Relaxed structures: P4/mmm NbRu(101) on P4/nmm PbClF(001)

6 cells of NbRu(101) on 5 of PbClF(001), with [10-1] along [120]; the film is strained by +0.3% and +0.2% in the plane and −0.2% along its normal. The learned potential PET-MAD placed the film on the substrate, for up to three pairs of terminations. DFT then relaxed up to 6 Å on each side of the interface, with the rest of the substrate held and the rest of the film rigid, and the same atoms of each slab alone.

The interface (30 Cl, 30 F, 36 Nb, 30 Pb and 36 Ru atoms), relaxed in r2SCAN+rVV10:
162
Lattice="4.0876 8.1752 0 -8.1752 4.0876 0 0 0 48" pbc="T T F"
Cl -6.126 4.093 7.183
Cl -2.038 4.093 7.183
Cl -6.126 8.18 7.183
Cl -2.038 8.18 7.183
Cl 2.05 8.18 7.183
Pb -0.006 2.035 8.269
Pb -4.094 6.123 8.269
Pb -0.006 6.123 8.269
Pb -4.094 10.211 8.269
Pb -0.006 10.211 8.269
F 0.001 0.006 9.765
F -2.042 2.047 9.762
F -4.086 4.093 9.765
F 0.001 4.093 9.765
F -6.129 6.135 9.762
F -2.042 6.135 9.762
F 2.046 6.135 9.762
F -4.086 8.181 9.765
F 0.001 8.181 9.765
F -2.042 10.223 9.762
Pb -6.131 4.089 11.247
Pb -2.044 4.089 11.247
Pb 2.044 4.089 11.247
Pb -2.044 8.177 11.247
Pb 2.044 8.177 11.247
Cl -4.088 2.044 12.314
Cl 0 2.044 12.314
Cl -4.088 6.131 12.314
Cl 0 6.131 12.314
Cl -4.088 10.219 12.314
Cl -6.131 4.088 14.455
Cl -2.044 4.088 14.455
Cl 2.044 4.088 14.455
Cl -2.044 8.175 14.455
Cl 2.044 8.175 14.455
Pb -4.088 2.044 15.5
Pb 0 2.044 15.5
Pb -4.088 6.131 15.5
Pb 0 6.131 15.5
Pb -4.088 10.219 15.5
F 0 0 16.982
F -2.044 2.044 16.982
F -4.088 4.088 16.982
F 0 4.088 16.982
F -6.131 6.131 16.982
F -2.044 6.131 16.982
F 2.044 6.131 16.982
F -4.088 8.175 16.982
F 0 8.175 16.982
F -2.044 10.219 16.982
Pb -6.131 4.088 18.463
Pb -2.044 4.088 18.463
Pb 2.044 4.088 18.463
Pb -2.044 8.175 18.463
Pb 2.044 8.175 18.463
Cl -4.088 2.044 19.508
Cl 0 2.044 19.508
Cl -4.088 6.131 19.508
Cl 0 6.131 19.508
Cl -4.088 10.219 19.508
Cl -6.131 4.088 21.649
Cl -2.044 4.088 21.649
Cl 2.044 4.088 21.649
Cl -2.044 8.175 21.649
Cl 2.044 8.175 21.649
Pb -4.185 6.103 22.6
Pb 0.08 6.136 22.568
Pb -0.01 10.192 22.691
Pb -0.042 1.904 22.834
Pb -4.026 10.36 22.848
F -4.091 4.126 24.062
F -0.041 8.087 24.089
F -2.096 2.075 24.175
F -8.166 4.086 24.167
F 2.046 5.966 24.18
F -2.075 6.1 24.204
F -6.141 6.36 24.218
F -1.986 10.107 24.254
F -0.059 4.045 24.355
F -4.03 8.211 24.386
Pb -2.258 4.039 25.407
Pb -1.849 8.112 25.442
Pb 2.034 4.139 25.488
Cl -3.991 6.123 26.88
Pb -6.719 4.271 26.998
Cl -0.482 5.863 27.042
Pb 2.293 7.961 26.985
Cl -4.092 2.118 27.632
Cl -0.178 2.785 27.634
Cl -3.6 9.495 27.723
Nb -1.036 4.665 29.295
Nb -3.873 5.859 29.339
Nb 1.561 3.161 29.492
Nb 0.793 8.636 29.489
Nb -1.761 9.973 29.463
Nb -4.457 11.261 29.462
Ru -3.381 3.404 29.617
Ru -0.865 1.592 29.687
Ru -6.211 4.563 29.729
Ru 1.28 5.915 29.747
Ru -4.326 8.348 29.719
Ru -1.484 7.209 29.791
Nb -2.138 2.496 31.712
Ru 0.232 3.81 31.679
Ru -2.492 5.167 31.742
Nb -4.841 3.84 31.78
Nb -7.595 5.198 31.795
Ru -5.209 6.534 31.768
Nb -0.11 6.554 31.793
Nb -2.827 7.914 31.785
Ru 2.29 7.945 31.764
Nb -5.541 9.308 31.775
Ru -0.426 9.292 31.773
Ru -3.153 10.659 31.763
Ru -0.771 1.826 33.872
Ru -3.49 3.163 33.876
Ru -6.213 4.529 33.891
Ru 1.268 5.893 33.885
Ru -1.454 7.259 33.892
Ru -4.177 8.632 33.898
Nb -1.102 4.555 34.118
Nb -3.828 5.923 34.125
Nb -6.545 7.294 34.12
Nb 0.956 8.65 34.126
Nb -1.784 10.011 34.128
Nb -4.511 11.372 34.136
Nb -1.865 3.022 36.267
Nb -4.59 4.385 36.267
Ru 0.52 4.385 36.267
Nb -7.315 5.747 36.267
Ru -2.205 5.747 36.267
Ru -4.93 7.11 36.267
Nb 0.179 7.11 36.267
Nb -2.546 8.472 36.267
Ru 2.564 8.472 36.267
Nb -5.271 9.835 36.267
Ru -0.161 9.835 36.267
Ru -2.887 11.197 36.267
Nb -0.814 5.118 38.508
Nb -3.539 6.481 38.508
Nb -6.264 7.843 38.508
Nb 1.23 9.206 38.508
Nb -1.495 10.569 38.508
Nb -4.22 11.931 38.508
Ru -0.471 2.402 38.589
Ru -3.196 3.764 38.589
Ru -5.921 5.127 38.589
Ru 1.573 6.489 38.589
Ru -1.152 7.852 38.589
Ru -3.877 9.214 38.589
Ru 0.554 4.447 40.572
Ru -2.171 5.81 40.572
Ru -4.896 7.172 40.572
Ru 2.597 8.535 40.572
Ru -0.128 9.897 40.572
Ru -2.853 11.26 40.572
Nb -1.837 3.081 40.801
Nb -4.562 4.443 40.801
Nb -7.287 5.806 40.801
Nb 0.207 7.168 40.801
Nb -2.518 8.531 40.801
Nb -5.243 9.893 40.801

The strained slab of P4/mmm NbRu(101) alone (36 Nb and 36 Ru atoms), relaxed in r2SCAN+rVV10:
72
Lattice="4.0876 8.1752 0 -8.1752 4.0876 0 0 0 25.6" pbc="T T F"
Nb -1.133 4.48 7.152
Nb -3.858 5.843 7.152
Nb -6.583 7.206 7.152
Nb 0.91 8.568 7.152
Nb -1.815 9.931 7.152
Nb -4.54 11.293 7.152
Ru -0.788 1.766 7.396
Ru -3.513 3.128 7.396
Ru -6.238 4.491 7.396
Ru 1.256 5.854 7.396
Ru -1.469 7.216 7.396
Ru -4.194 8.579 7.396
Nb -2.164 2.42 9.435
Nb -4.889 3.782 9.435
Ru 0.217 3.774 9.394
Nb -7.614 5.145 9.435
Ru -2.509 5.137 9.394
Ru -5.233 6.499 9.394
Nb -0.12 6.507 9.435
Nb -2.845 7.87 9.435
Ru 2.261 7.862 9.394
Nb -5.57 9.232 9.435
Ru -0.464 9.224 9.394
Ru -3.189 10.587 9.394
Ru -0.791 1.759 11.556
Ru -3.516 3.122 11.557
Ru -6.241 4.485 11.557
Ru 1.253 5.848 11.557
Ru -1.472 7.21 11.557
Ru -4.198 8.572 11.557
Nb -1.122 4.502 11.789
Nb -3.847 5.865 11.79
Nb -6.573 7.228 11.79
Nb 0.921 8.59 11.79
Nb -1.804 9.952 11.789
Nb -4.528 11.315 11.79
Nb -1.885 2.975 13.931
Nb -4.61 4.337 13.931
Ru 0.5 4.337 13.931
Nb -7.335 5.7 13.931
Ru -2.225 5.7 13.931
Ru -4.95 7.062 13.931
Nb 0.159 7.063 13.931
Nb -2.566 8.425 13.931
Ru 2.544 8.425 13.931
Nb -5.291 9.787 13.931
Ru -0.181 9.787 13.931
Ru -2.907 11.15 13.931
Nb -0.834 5.071 16.173
Nb -3.559 6.434 16.173
Nb -6.284 7.796 16.173
Nb 1.21 9.159 16.173
Nb -1.515 10.521 16.173
Nb -4.24 11.884 16.173
Ru -0.491 2.354 16.254
Ru -3.216 3.717 16.254
Ru -5.941 5.08 16.254
Ru 1.553 6.442 16.254
Ru -1.172 7.805 16.254
Ru -3.897 9.167 16.254
Ru 0.534 4.4 18.237
Ru -2.191 5.763 18.237
Ru -4.916 7.125 18.237
Ru 2.578 8.488 18.237
Ru -0.148 9.85 18.237
Ru -2.873 11.213 18.237
Nb -1.857 3.034 18.466
Nb -4.582 4.396 18.466
Nb -7.307 5.759 18.466
Nb 0.187 7.121 18.466
Nb -2.538 8.484 18.466
Nb -5.263 9.846 18.466
